Relaxed surfaces of BiAgOS (P4/nmm)

Miller indices refer to the conventional cell with roughly a = 3.9 Å, c = 9.2 Å. A slab's termination, or an adsorbate's site, needn't be the most stable one. Unless it was free, the lattice is the bulk crystal's, which may come from another functional.

A (102) slab (8 Ag, 8 Bi, 8 O and 8 S atoms), relaxed in r2SCAN+rVV10:
32
Lattice="3.9257 0 0 0 12.0317 0 0 0 24.8713" pbc="T T F"
O 0.981 4.068 7.42
S 0.981 7.403 7.477
Ag 0.981 10.212 7.461
Bi 0.981 1.956 8.033
Bi 2.944 5.021 8.209
Ag 2.944 8.649 8.444
S 2.944 11.516 8.38
O 2.944 2.797 8.795
Ag 0.981 7.613 10.093
O 0.981 1.551 10.223
S 0.981 4.931 10.535
Bi 0.981 11.336 10.826
Bi 2.944 2.432 11.162
S 2.944 8.947 11.411
O 2.944 0.255 11.697
Ag 2.944 6.34 11.687
Ag 0.981 4.915 13.184
O 0.981 10.999 13.174
S 0.981 2.308 13.46
Bi 0.981 8.822 13.71
Bi 2.944 11.95 14.045
S 2.944 6.324 14.336
O 2.944 9.703 14.649
Ag 2.944 3.641 14.778
O 0.981 8.458 16.076
Ag 0.981 2.605 16.427
S 0.981 11.77 16.491
Bi 0.981 6.234 16.663
Bi 2.944 9.299 16.838
Ag 2.944 1.043 17.41
S 2.944 3.852 17.395
O 2.944 7.186 17.451

A (111) slab (8 Ag, 8 Bi, 8 O and 8 S atoms), relaxed in r2SCAN+rVV10 with the first 12 atoms held:
32
Lattice="5.5518 0 0 2.7759 9.5301 0 0 0 25.0821" pbc="T T F"
S 2.776 5.77 10.684
O 1.388 2.744 11.213
O 4.164 2.744 11.213
S 5.552 9.247 11.743
Bi 5.552 1.149 12.179
Ag 4.164 7.104 12.541
Ag 6.94 7.104 12.541
Bi 2.776 3.529 12.903
S 5.552 4.962 13.339
O 1.388 1.935 13.869
O 4.164 1.935 13.869
S 2.776 8.439 14.398
Ag 6.946 8.473 7.618
S 5.618 6.46 7.733
Bi 2.773 5.202 8.086
Ag 4.291 8.279 8.561
S 5.549 0.608 8.718
O 1.466 3.609 8.664
O 4.113 3.62 8.676
Bi 2.797 2.037 9.532
Bi 5.571 4.335 10.195
Ag 7.547 8.237 10.242
Ag 3.556 5.972 14.84
Bi 2.757 0.344 14.887
Bi 5.531 2.642 15.55
O 1.31 1.07 16.418
O 4.214 1.059 16.406
S 2.778 4.071 16.365
Ag 6.813 5.93 16.521
Bi 2.778 9.006 16.996
S 5.485 7.749 17.349
Ag 4.158 5.736 17.464

A (113) slab (20 Ag, 20 Bi, 20 O and 20 S atoms), relaxed in r2SCAN+rVV10 with the first 30 atoms held:
80
Lattice="11.1036 0 0 2.7759 12.3478 0 0 0 24.7078" pbc="T T F"
O 4.164 10.097 10.505
O 6.94 10.097 10.505
O 9.716 10.097 10.505
O 12.492 10.097 10.505
Bi 5.552 8.243 10.691
Bi 11.104 8.243 10.691
S 5.552 0.709 11.329
S 11.104 0.709 11.329
Ag 1.388 2.987 11.53
Ag 4.164 2.987 11.53
Ag 6.94 2.987 11.53
Ag 9.716 2.987 11.53
S 5.552 5.265 11.731
S 11.104 5.265 11.731
Bi 2.776 10.079 12.369
Bi 8.328 10.079 12.369
O 4.164 8.225 12.555
O 6.94 8.225 12.555
O 9.716 8.225 12.555
O 12.492 8.225 12.555
Bi 2.776 6.37 12.741
Bi 8.328 6.37 12.741
S 5.552 11.185 13.379
S 11.104 11.185 13.379
Ag 1.388 1.115 13.58
Ag 4.164 1.115 13.58
Ag 6.94 1.115 13.58
Ag 9.716 1.115 13.58
S 2.776 3.393 13.781
S 8.328 3.393 13.781
S 5.911 4.552 6.925
S 10.917 4.474 6.997
Ag 8.487 4.109 7.381
Ag 9.782 6.723 7.564
Ag 4.249 6.135 7.71
Ag 12.45 6.392 7.668
S 11.025 8.911 7.78
Ag 7.063 6.361 8.002
O 4.082 11.918 8.53
O 6.966 11.902 8.492
O 9.669 11.935 8.528
O 12.537 11.987 8.54
Bi 5.472 1.195 8.63
Bi 8.58 9.977 8.642
Bi 11.177 1.309 8.688
Bi 2.622 10.17 8.682
S 2.766 2.408 9.333
S 8.317 2.462 9.415
Ag 5.687 4.426 9.435
Ag 10.819 4.699 9.414
S 2.908 7.209 9.435
Ag 2.662 4.773 9.613
S 8.315 7.318 9.75
Bi 5.587 11.873 10.187
Bi 11.085 12.053 10.18
Bi 11.125 8.23 14.358
O 12.447 6.43 14.549
O 4.139 6.377 14.588
O 6.945 6.376 14.598
Bi 5.605 8.328 14.552
O 9.692 6.444 14.663
Bi 5.538 4.528 14.869
Bi 11.113 4.659 14.933
S 2.75 9.281 15.463
S 8.263 9.305 15.463
Ag 4.133 11.423 15.543
Ag 9.674 11.443 15.514
Ag 12.508 11.452 15.545
Ag 6.956 11.487 15.585
S 11.093 1.322 15.845
S 5.562 1.36 15.826
Bi 8.393 2.901 16.399
Bi 2.691 2.953 16.425
O 6.976 4.494 16.543
Bi 8.098 6.431 16.46
Bi 3.179 6.566 16.539
O 1.393 4.541 16.604
O 4.13 4.514 16.57
O 9.638 4.565 16.598
S 5.533 7.496 17.231

A (001) slab (8 Ag, 8 Bi, 8 O and 8 S atoms), relaxed in r2SCAN+rVV10 with the first 16 atoms held:
32
Lattice="3.9257 0 0 0 7.8514 0 0 0 32.6937" pbc="T T F"
S 2.944 0.981 12.712
S 2.944 4.907 12.712
Ag 0.981 0.981 14.529
Ag 2.944 2.944 14.529
Ag 0.981 4.907 14.529
Ag 2.944 6.87 14.529
S 0.981 2.944 16.347
S 0.981 6.87 16.347
Bi 2.944 0.981 17.844
Bi 2.944 4.907 17.844
O 0.981 0.981 19.088
O 2.944 2.944 19.088
O 0.981 4.907 19.088
O 2.944 6.87 19.088
Bi 0.981 2.944 20.332
Bi 0.981 6.87 20.332
S 0.981 2.77 7.329
Bi 2.944 1.318 8.529
Bi 2.944 4.829 8.79
O 0.981 4.881 9.905
O 2.944 6.743 9.913
O 0.981 1.005 9.997
O 2.944 2.975 9.993
Bi 0.981 6.891 11.112
Bi 0.981 2.848 11.296
S 2.944 4.909 21.772
S 2.944 0.997 21.977
Ag 0.981 5.191 23.406
Ag 2.944 2.983 23.486
Ag 0.981 0.385 23.56
Ag 2.944 5.407 25.296
S 0.981 6.755 25.514

A (001) slab (16 Ag, 16 Bi, 16 O and 16 S atoms), relaxed in r2SCAN+rVV10 with the first 32 atoms held:
64
Lattice="7.8514 0 0 -3.9257 7.8514 0 0 0 32.6937" pbc="T T F"
S 2.944 0.981 12.712
S 6.87 0.981 12.712
S -0.981 4.907 12.712
S 2.944 4.907 12.712
Ag 0.981 0.981 14.529
Ag 4.907 0.981 14.529
Ag -0.981 2.944 14.529
Ag 2.944 2.944 14.529
Ag 0.981 4.907 14.529
Ag 4.907 4.907 14.529
Ag -0.981 6.87 14.529
Ag 2.944 6.87 14.529
S 0.981 2.944 16.347
S 4.907 2.944 16.347
S -2.944 6.87 16.347
S 0.981 6.87 16.347
Bi 2.944 0.981 17.844
Bi 6.87 0.981 17.844
Bi -0.981 4.907 17.844
Bi 2.944 4.907 17.844
O 0.981 0.981 19.088
O 4.907 0.981 19.088
O -0.981 2.944 19.088
O 2.944 2.944 19.088
O 0.981 4.907 19.088
O 4.907 4.907 19.088
O -0.981 6.87 19.088
O 2.944 6.87 19.088
Bi 0.981 2.944 20.332
Bi 4.907 2.944 20.332
Bi -2.944 6.87 20.332
Bi 0.981 6.87 20.332
S 4.907 3.114 7.347
S -2.944 6.701 7.347
Bi -1.294 4.907 8.509
Bi 3.256 4.907 8.509
Bi 2.944 0.981 8.817
Bi 6.87 0.981 8.817
O 4.907 0.906 9.92
O 0.981 1.057 9.92
O -0.996 2.875 9.967
O 2.959 2.875 9.967
O 0.981 4.907 9.952
O 4.907 4.907 9.982
O -0.996 6.939 9.967
O 2.959 6.939 9.967
Bi 4.907 2.864 11.233
Bi 0.981 3.096 11.175
Bi 0.981 6.718 11.175
Bi -2.944 6.951 11.233
S 2.944 0.981 21.829
S 6.87 0.981 21.829
S -1.03 4.907 21.875
S 2.993 4.907 21.875
Ag 0.981 0.762 23.501
Ag 4.907 1.201 23.501
Ag 4.907 4.907 23.515
Ag -0.534 3.278 23.691
Ag 2.497 3.278 23.691
Ag -0.534 6.536 23.691
Ag 2.497 6.536 23.691
S 0.981 2.462 25.459
Ag 0.981 4.907 25.53
S 0.981 7.352 25.459
